Relaxed structures: amorphous Ge47Sb23Se30

A learned potential made each cell by melting and quenching, and DFT then relaxed it at 0 K.

A cell of the glass, with its volume free (Ge45Sb22Se29), relaxed in r2SCAN+rVV10:
96
Lattice="13.7461 0 0 0 13.7461 0 0 0 13.7461" pbc="T T T"
Ge 7.719 6.323 0.393
Ge 10.695 8.551 0.603
Ge 6.39 11.681 0.668
Sb 3.618 0.578 0.883
Se 0.413 1.558 0.987
Se 5.861 7.714 1.176
Se 6.98 4.204 1.276
Se 9.336 1.001 1.52
Se 9.815 6.542 1.662
Ge 11.474 10.712 1.69
Ge 1.409 5.664 1.835
Se 3.749 3.03 1.868
Ge 7.277 9.631 1.851
Se 5.974 13.724 1.919
Se 13.229 7.037 2.165
Ge 11.974 1.271 2.277
Ge 1.376 3.234 2.407
Ge 3.195 9.184 2.381
Se 1.639 11.322 2.499
Se 11.979 3.568 3.015
Se 9.619 11.551 3.014
Ge 2.475 13.573 3.282
Ge 2.887 6.893 3.408
Ge 13.15 11.265 3.389
Se 4.905 10.189 3.68
Sb 5.384 5.921 3.754
Ge 8.081 8.416 3.993
Ge 5.835 1.909 4.061
Se 8.752 3.954 4.51
Ge 13.185 7.263 4.546
Sb 12.058 13.435 4.566
Ge 10.032 9.791 4.705
Se 1.357 2.838 4.795
Ge 9.071 6.342 4.907
Se 4.316 0.03 4.97
Ge 0.833 0.472 5.041
Ge 12.534 9.57 5.007
Ge 11.138 3.578 5.288
Se 7.872 1.068 5.377
Se 1.626 6.811 5.45
Sb 5.79 8.262 5.471
Se 5.026 3.985 5.671
Ge 11.41 6.058 5.745
Se 7.074 11.23 6.528
Ge 3.467 1.694 6.675
Ge 7.399 3.86 6.749
Se 7.659 6.463 6.908
Ge 9.387 10.635 6.906
Sb 1.946 11.344 6.984
Ge 10.896 1.76 7.098
Ge 13.154 10.537 7.195
Ge 7.373 13.48 7.262
Ge 1.525 0.209 7.559
Se 0.524 3.899 7.647
Sb 11.255 12.471 7.564
Ge 11.083 7.297 7.859
Ge 13.264 1.704 8.104
Se 5.358 0.644 8.292
Se 9.99 3.664 8.426
Ge 12.764 8.782 8.773
Sb 9.057 8.833 8.925
Se 4.928 8.819 9.099
Ge 8.949 13.423 9.159
Ge 11.281 5.438 9.392
Sb 4.139 6.287 9.478
Ge 13.695 5.12 9.615
Sb 1.187 7.524 9.599
Sb 2.898 10.356 9.625
Ge 2.527 0.42 9.942
Sb 3.121 3.09 10.05
Ge 8.268 1.962 10.092
Sb 6.644 4.511 10.072
Sb 7.567 11.377 10.21
Sb 4.735 12.635 10.378
Ge 13.18 1.492 10.615
Sb 11.188 9.932 10.597
Se 0.709 13.377 11.357
Sb 10.645 1.625 11.483
Sb 7.801 6.775 11.458
Ge 10.293 5.805 11.576
Sb 0.817 3.671 11.661
Sb 6.768 1.026 12.12
Sb 4.937 3.528 12.244
Ge 0.327 7.701 12.151
Ge 11.605 7.83 12.193
Sb 4.143 6.358 12.35
Ge 7.931 12.441 12.618
Ge 1.638 5.861 13.132
Se 0.951 9.781 13.115
Se 4.317 11.376 13.187
Sb 10.799 3.831 13.303
Ge 10.05 13.457 13.292
Ge 3.309 9.096 13.539
Se 8.672 9.465 13.507
Ge 8.356 2.696 13.731
Se 12.058 12.253 13.692

A cell of the glass, with its volume free (Ge49Sb24Se31), relaxed in r2SCAN+rVV10:
104
Lattice="14.0959 0 0 0 14.0959 0 0 0 14.0959" pbc="T T T"
Ge 9.209 1.084 0.119
Se 12.782 4.312 0.13
Se 9.069 8.231 0.278
Sb 5.285 7.263 0.476
Ge 12.809 7.801 0.496
Ge 3.28 9.157 0.467
Ge 8.54 11.573 0.895
Sb 5.056 1.385 0.968
Se 2.875 2.869 1.129
Ge 3.372 13.379 1.127
Se 7.617 4.667 1.405
Sb 12.659 10.514 1.355
Ge 4.451 11.169 1.364
Ge 0.949 6.38 1.483
Sb 13.226 13.812 1.46
Ge 13.007 2.502 1.691
Se 8.105 13.717 1.812
Se 10.563 2.438 2.056
Ge 3.373 5.069 2.105
Se 1.863 8.54 2.33
Sb 11.43 6.493 2.556
Ge 9.531 4.477 2.847
Ge 8.482 9.929 2.793
Ge 5.708 4.483 2.974
Sb 6.629 7.919 2.969
Se 1.924 13.713 2.998
Ge 5.433 2.077 3.512
Ge 4.92 11.438 3.792
Ge 13.592 3.152 4.035
Se 10.961 13.883 4.148
Sb 10.443 8.689 4.162
Se 7.593 1.651 4.524
Ge 13.172 5.603 4.517
Sb 7.527 11.66 4.602
Se 3.012 4.847 4.691
Ge 12.619 10.361 4.702
Sb 4.707 8.956 4.856
Ge 3.356 13.115 4.855
Ge 8.545 3.803 5.067
Ge 1.739 2.84 5.179
Sb 6.638 5.715 5.172
Ge 3.844 1.452 5.337
Ge 11.907 1.706 5.286
Sb 1.311 7.036 5.289
Se 1.528 11.783 5.686
Ge 9.55 12.977 5.851
Se 11.78 5.692 6.449
Sb 8.966 7.803 6.5
Se 13.678 8.965 6.466
Ge 11.097 11.167 6.511
Se 13.506 0.501 6.696
Sb 6.842 9.759 6.65
Sb 10.314 3.072 7.012
Sb 5.406 2.925 7.086
Se 5.834 13.121 7.192
Ge 9.131 0.699 7.528
Ge 1.331 3.424 7.567
Ge 12.252 12.837 7.883
Ge 2.017 11.538 7.978
Sb 1.122 6.022 8.056
Se 2.675 9.219 8.055
Ge 10.524 9.355 8.087
Ge 12.45 7.579 8.158
Ge 6.764 0.956 8.332
Se 5.78 6.019 8.314
Sb 13.25 2.441 8.749
Ge 3.35 2.661 8.757
Ge 4.077 12.629 8.753
Ge 5.706 8.59 9.247
Ge 3.617 5.931 9.269
Se 10.658 13.941 9.28
Se 10.011 5.751 9.35
Ge 0.032 12.261 9.377
Ge 8.096 4.171 9.771
Ge 3.072 0.486 9.857
Sb 9.032 10.695 9.86
Ge 5.186 11.062 10.248
Ge 2.302 9.11 10.397
Sb 0.46 0.53 10.578
Se 13.27 4.69 10.622
Se 3.545 4.024 10.723
Sb 7.983 8.148 10.75
Se 0.029 8.528 10.751
Ge 6.677 1.484 10.862
Se 4.003 7.567 11.071
Se 9.749 2.628 11.201
Ge 13.413 10.811 11.266
Se 2.936 11.17 11.377
Ge 10.839 4.949 11.553
Ge 10.989 10.392 11.68
Se 8.071 13.72 11.744
Se 4.439 0.619 11.901
Se 7.266 5.193 11.879
Ge 6.001 12.57 12.012
Sb 10.895 7.824 12.547
Sb 0.779 4.005 12.638
Ge 7.725 2.991 12.734
Ge 6.963 8.783 13.145
Se 1.821 6.296 13.254
Sb 0.719 10.865 13.563
Sb 1.245 13.7 13.587
Se 11.416 13.845 13.564
Ge 10.752 11.487 13.863
Ge 6.394 11.078 13.95

A cell of the glass, with its volume free (Ge45Sb22Se29), relaxed in r2SCAN+rVV10:
96
Lattice="13.784 0 0 0 13.784 0 0 0 13.784" pbc="T T T"
Sb 10.916 1.711 0.036
Sb 3.509 0.961 0.082
Sb 6.635 6.285 0.217
Sb 3.158 7.273 0.404
Sb 10.65 4.355 1.223
Ge 4.242 4.887 1.165
Se 6.933 1.369 1.364
Sb 13.779 10.984 1.537
Ge 9.731 9.112 1.633
Sb 2.792 10.314 1.644
Se 0.311 3.033 2.103
Se 13.491 6.811 2.105
Se 11.431 0.373 2.311
Ge 0.108 0.63 2.283
Ge 4.654 1.747 2.418
Se 8.676 7.018 2.578
Se 8.211 10.682 2.913
Se 5.367 8.411 3.01
Ge 0.117 8.961 3.371
Se 5.053 13.187 3.414
Se 9.509 3.667 3.538
Sb 2.645 5.164 3.593
Se 11.403 9.133 3.795
Ge 2.975 11.948 3.799
Ge 10.763 6.061 3.856
Ge 6.563 3.467 4.259
Ge 7.494 8.571 4.295
Ge 10.145 11.518 4.323
Ge 1.163 13.569 4.325
Ge 10.974 1.708 4.52
Ge 4.536 6.798 4.555
Se 8.954 0.254 4.697
Sb 3.887 3.205 5.288
Se 13.248 12.279 5.407
Se 6.475 5.719 5.514
Se 12.907 4.547 5.623
Ge 5.535 13.547 5.813
Ge 1.919 1.501 5.934
Ge 3.498 10.81 6.023
Ge 1.274 5.622 6.071
Ge 3.412 8.34 6.167
Se 5.914 11.194 6.16
Sb 7.4 1.612 6.307
Se 9.944 6.797 6.323
Se 1.049 7.999 6.429
Ge 11.441 8.895 6.379
Se 9.326 10.349 6.478
Ge 3.492 0.043 7.139
Ge 11.348 5.107 7.317
Se 9.752 3.392 7.635
Ge 0.227 12.603 7.712
Sb 0.139 1.609 7.949
Ge 11.145 1.335 8.034
Sb 4.356 4.242 7.984
Sb 9.564 12.48 8.142
Ge 2.672 11.755 8.248
Se 4.465 7.957 8.307
Sb 1.668 4.866 8.635
Ge 11.997 11.744 8.951
Sb 4.043 1.573 9.201
Se 12.335 5.612 9.431
Se 9.101 7.813 9.529
Sb 12.195 9.109 9.488
Ge 2.609 7.239 9.624
Se 1.163 9.366 9.636
Sb 5.581 10.941 9.573
Ge 6.568 2.529 9.661
Ge 1.543 1.488 10.342
Ge 8.124 11.525 10.271
Se 11.591 1.563 10.501
Ge 10.351 6.17 10.736
Ge 12.213 13.06 10.974
Se 9.163 4.191 11.117
Se 7.876 1.146 11.237
Ge 9.004 9.474 11.268
Se 5.927 5.882 11.407
Ge 0.825 13.063 11.493
Ge 5.209 3.509 11.63
Sb 0.946 3.878 11.716
Ge 4.008 7.353 11.705
Sb 4.892 13.016 11.681
Ge 5.252 9.457 11.79
Ge 1.471 10.639 11.754
Ge 11.353 9.582 12.127
Se 11.052 6.945 12.799
Se 11 12.15 12.802
Sb 7.619 12.424 12.799
Ge 3.67 10.958 12.903
Ge 6.997 2.532 13.096
Ge 3.229 3.515 13.105
Ge 13.587 9.511 13.182
Ge 8.5 4.43 13.439
Sb 0.427 6.856 13.423
Sb 7.426 9.4 13.364
Ge 13.541 2.41 13.592
Ge 0.964 0.281 13.762

A cell of the glass, with its volume free (Ge49Sb24Se31), relaxed in r2SCAN+rVV10:
104
Lattice="14.1236 0 0 0 14.1236 0 0 0 14.1236" pbc="T T T"
Se 11.683 4.827 0.146
Se 10.739 0.131 0.226
Ge 11.433 10.636 0.175
Sb 4.078 2.105 0.313
Ge 8.954 10.7 0.268
Se 5.539 10.777 0.422
Ge 3.551 6.202 0.493
Ge 3.858 12.374 1.06
Ge 7.364 5.406 1.23
Sb 8.672 13.116 1.346
Ge 11.72 7.05 1.377
Ge 5.081 4.424 1.535
Sb 8.076 8.062 1.451
Se 5.243 0.132 1.556
Se 0.171 6.838 1.697
Sb 1.437 3.123 1.789
Ge 11.789 1.286 2.038
Ge 11.031 3.656 2.111
Ge 5.658 9.108 2.127
Sb 0.204 0.526 2.346
Ge 3.478 7.938 2.269
Sb 1.19 9.375 2.361
Se 12.309 11.147 2.405
Se 7.429 2.075 2.855
Ge 8.687 4.132 2.893
Se 2.643 11.756 3.081
Ge 10.355 12.329 3.304
Ge 0.194 4.803 3.637
Se 9.413 8.559 3.676
Ge 2.901 2.819 4.032
Ge 4.644 4.584 4.028
Se 11.952 4.791 4.003
Se 11.046 0.372 4.109
Se 6.182 10.384 4.189
Ge 3.638 6.758 4.395
Ge 6.474 1.701 5.028
Sb 3.971 0.66 5.133
Ge 1.346 6.428 5.093
Ge 4.151 11.696 5.127
Ge 8.553 5.097 5.243
Sb 0.441 8.886 5.167
Se 0.803 2.782 5.303
Sb 9.331 11.333 5.626
Ge 8.472 7.561 5.66
Se 11.395 9.741 5.939
Se 7.898 0.028 5.979
Sb 6.241 4.098 6.173
Ge 2.679 9.888 6.223
Ge 6.519 9.009 6.288
Ge 4.292 8.034 6.379
Sb 13.257 11.839 6.661
Se 12.053 6.487 6.753
Ge 10.401 4.65 6.932
Sb 11.624 2.268 7.132
Se 0.65 14.037 7.085
Sb 10.781 13.199 7.311
Ge 1.626 5.713 7.409
Ge 10.286 8.194 7.439
Sb 6.121 12.84 7.49
Ge 1.579 3.296 7.567
Sb 3.924 1.923 7.812
Ge 7.546 10.537 8.07
Sb 3.93 6.423 8.489
Ge 13.78 6.522 8.603
Ge 2.196 10.362 8.605
Ge 13.602 2.887 8.884
Se 7.621 2.151 9.139
Ge 13.956 10.873 9.055
Sb 2.108 0.115 9.193
Se 9.463 4.928 9.151
Ge 9.985 2.562 9.275
Se 3.639 12.143 9.36
Ge 7.152 13.99 9.732
Ge 10.661 12.319 9.776
Ge 13.206 8.583 9.868
Ge 10.748 7.809 9.983
Sb 7.286 7.413 10.122
Se 13.177 4.865 10.222
Sb 3.199 8.534 10.295
Ge 4.888 3.806 10.432
Sb 6.069 10.066 10.442
Ge 13.094 1.103 10.595
Ge 12.983 12.629 10.626
Se 10.486 10.16 10.83
Se 8.915 13.178 11.166
Se 10.951 1.927 11.344
Se 2.551 4.101 11.311
Se 5.551 13.978 11.531
Ge 0.891 8.148 11.647
Ge 6.077 5.593 11.726
Ge 2.433 1.739 11.97
Ge 8.32 10.348 12.016
Ge 5.743 2.175 12.231
Se 8.576 7.881 12.351
Se 0.011 1.786 12.761
Sb 8.395 4.776 12.948
Sb 2.592 12.681 12.865
Ge 13.129 11.897 13.01
Se 4.992 7.302 13.062
Se 7.894 2.223 13.233
Sb 1.116 5.849 13.41
Sb 1.088 10.213 13.373
Se 12.21 8.487 13.517
Ge 0.36 13.754 13.945

A cell of the glass, with its volume free (Ge45Sb22Se29), relaxed in r2SCAN+rVV10:
96
Lattice="13.7542 0 0 0 13.7542 0 0 0 13.7542" pbc="T T T"
Ge 4.551 12.045 0.293
Se 1.509 7.564 0.492
Ge 7.138 6.192 0.696
Sb 7.415 1.356 1.081
Se 4.84 6.142 1.126
Ge 0.624 11.33 1.253
Ge 6.752 12.515 1.262
Ge 13.549 8.989 1.387
Se 0.146 1.692 1.908
Se 7.876 8.273 1.919
Se 8.149 4.445 1.995
Se 11.943 4.664 2.075
Se 10.502 10.912 2.411
Sb 2.892 12.154 2.353
Sb 12.465 12.858 2.427
Se 3.697 2.837 2.63
Ge 5.326 8.23 2.583
Ge 2.199 0.959 2.939
Ge 5.877 1.895 3.276
Ge 10.029 5.271 3.326
Se 9.961 0.916 3.464
Ge 13.198 3.292 3.66
Ge 7.049 12.158 3.709
Ge 9.17 7.583 3.933
Sb 13.31 8.636 4.113
Sb 1.533 5.025 4.203
Se 5.11 13.548 4.152
Ge 10.769 9.511 4.303
Se 5.659 6.666 4.548
Sb 2.001 10.412 4.569
Se 5.908 10.287 4.732
Ge 0.137 12.436 4.758
Ge 11.366 2.203 5.035
Ge 8.989 13.057 4.985
Se 1.498 0.67 5.214
Se 13.292 6.339 5.27
Sb 6.973 3.154 5.418
Se 10.103 4.224 5.481
Ge 3.312 7.205 5.459
Ge 7.573 7.435 5.899
Ge 10.401 11.26 6.062
Ge 7.896 0.852 6.563
Ge 12.507 12.349 6.834
Sb 2.01 3.82 6.89
Ge 6.862 9.603 6.9
Se 2.624 11.081 6.95
Sb 4.728 2.257 6.973
Ge 11.673 0.915 7.235
Se 3.849 5.622 7.263
Sb 5.699 13.326 7.322
Se 13.214 8.996 7.712
Sb 2.862 8.603 7.829
Ge 8.913 10.587 7.927
Sb 8.374 5.954 8.048
Se 13.595 2.023 8.207
Ge 9.504 0.998 8.446
Se 11.905 5.519 8.496
Ge 5.377 8.653 8.753
Ge 13.628 11.199 8.848
Ge 9.378 8.335 8.938
Se 2.716 13.492 8.893
Ge 0.428 4.873 9.177
Ge 11.771 7.801 9.176
Ge 5.343 3.574 9.275
Ge 8.815 3.142 9.541
Ge 6.019 6.17 9.475
Ge 8.721 12.607 9.528
Ge 6.439 13.596 9.855
Ge 1.447 1.304 10.062
Se 3.042 3.278 10.14
Se 11.422 11.06 10.114
Se 2.108 6.567 10.413
Ge 4.238 12.666 10.573
Ge 6.775 2.161 10.693
Sb 6.181 10.257 10.738
Sb 2.354 10.24 11.073
Se 12.116 2.2 11.519
Ge 13.475 4.138 11.497
Sb 8.598 8.737 11.47
Ge 12.336 7.853 11.591
Sb 7.761 6.053 11.739
Sb 9.851 3.587 11.937
Ge 1.003 8.097 11.936
Ge 3.3 4.933 12.044
Sb 8.929 13.392 12.144
Ge 12.14 11.3 12.354
Se 11.814 5.626 12.481
Ge 3.837 0.207 12.646
Ge 0.786 11.799 12.59
Sb 1.209 0.7 12.739
Sb 5.377 2.386 13.048
Sb 4.466 9.556 12.99
Se 1.355 3.998 13.242
Se 11.226 13.317 13.327
Se 8.092 11.306 13.431
Sb 11.232 9.097 13.686

A cell of the glass, with its volume free (Ge49Sb24Se31), relaxed in r2SCAN+rVV10:
104
Lattice="14.0676 0 0 0 14.0676 0 0 0 14.0676" pbc="T T T"
Ge 3.521 12.634 0.081
Ge 7.87 4.794 0.318
Sb 10.798 8.45 0.444
Ge 3.793 7.879 0.531
Ge 5.854 1.484 0.651
Se 13.172 4.309 0.72
Ge 5.574 11.578 0.848
Sb 10.28 1.638 0.896
Sb 0.289 9.809 0.974
Sb 0.768 2.174 1.243
Se 9.813 5.469 1.518
Sb 9.189 10.611 1.489
Ge 2.688 3.989 1.699
Se 6.812 13.541 1.665
Sb 13.311 12.409 1.858
Se 6.152 5.128 2.003
Ge 1.936 12.666 2.012
Ge 4.925 3.057 2.269
Se 13.976 7.839 2.548
Se 2.531 0.683 2.896
Ge 5.488 10.366 2.968
Ge 9.33 3.759 3.21
Sb 3.672 8.464 3.169
Ge 2.029 10.638 3.644
Se 2.137 5.023 3.826
Sb 7.815 9.335 3.759
Sb 9.479 13.731 3.997
Se 11.782 3.62 4.166
Sb 5.337 12.739 4.218
Se 11.755 10.46 4.38
Ge 12.977 5.871 4.655
Se 13.401 13.921 4.694
Sb 4.844 2.093 4.788
Se 10.645 6.957 4.957
Ge 7.963 4.958 5.073
Sb 0.293 9.185 5.22
Ge 4.059 4.606 5.274
Ge 11.506 12.695 5.329
Sb 7.859 11.746 5.382
Sb 5.889 6.639 5.546
Se 3.043 11.92 5.489
Ge 7.192 2.775 5.87
Ge 9.229 1.371 6.065
Sb 10.371 9.233 6.295
Ge 10.986 3.207 6.421
Se 2.459 8.215 6.507
Se 1.103 2.22 6.728
Ge 9.742 5.411 6.735
Ge 0.755 13.594 6.854
Se 13.576 5.569 7.061
Se 14.023 11.036 7.231
Ge 3.292 10.276 7.346
Se 5.421 13.645 7.292
Se 3.065 4.765 7.545
Se 5.576 9.831 7.582
Ge 13.166 3.29 7.715
Ge 11.126 12.712 7.837
Se 9.22 0.121 8.142
Ge 6.491 3.222 8.15
Ge 6.924 11.891 8.247
Sb 12.331 8.471 8.293
Sb 5.497 5.793 8.39
Se 12.949 0.062 8.59
Ge 2.725 2.483 8.552
Se 8.23 8.218 8.7
Ge 4.987 1.392 8.787
Ge 10.223 6.806 8.77
Ge 1.586 10.953 9.123
Se 2.386 13.436 9.322
Sb 8.631 3.255 9.752
Sb 11.413 10.769 9.796
Ge 3.394 7.269 10.062
Ge 13.472 3.468 10.209
Ge 9.109 9.6 10.448
Se 5.668 12.163 10.648
Ge 0.377 13.038 10.63
Ge 6.966 5.211 10.686
Sb 13.295 6.032 10.728
Ge 1.796 3.267 10.753
Se 5.147 8.75 11.044
Ge 5.509 0.502 11.064
Sb 10.541 5.625 11.22
Se 1.334 8.342 11.407
Ge 7.793 1.415 11.521
Se 12.336 1.911 11.639
Ge 3.258 5.171 11.574
Ge 7.757 11.408 11.577
Se 9.252 13.413 11.576
Se 5.256 3.773 11.734
Ge 9.52 7.859 12.267
Se 2.628 11.496 12.284
Sb 1.549 1.298 12.567
Ge 7.506 6.523 12.697
Sb 12.544 9.984 12.794
Ge 4.108 0.746 13.124
Ge 11.337 3.543 13.255
Ge 5.866 8.222 13.252
Ge 2.329 9.377 13.269
Se 12.436 12.641 13.351
Sb 0.028 6.469 13.499
Ge 7.227 10.318 13.734
Ge 7.983 2.355 13.826
Ge 2.608 5.735 13.935
Ge 10.009 13.131 14.036
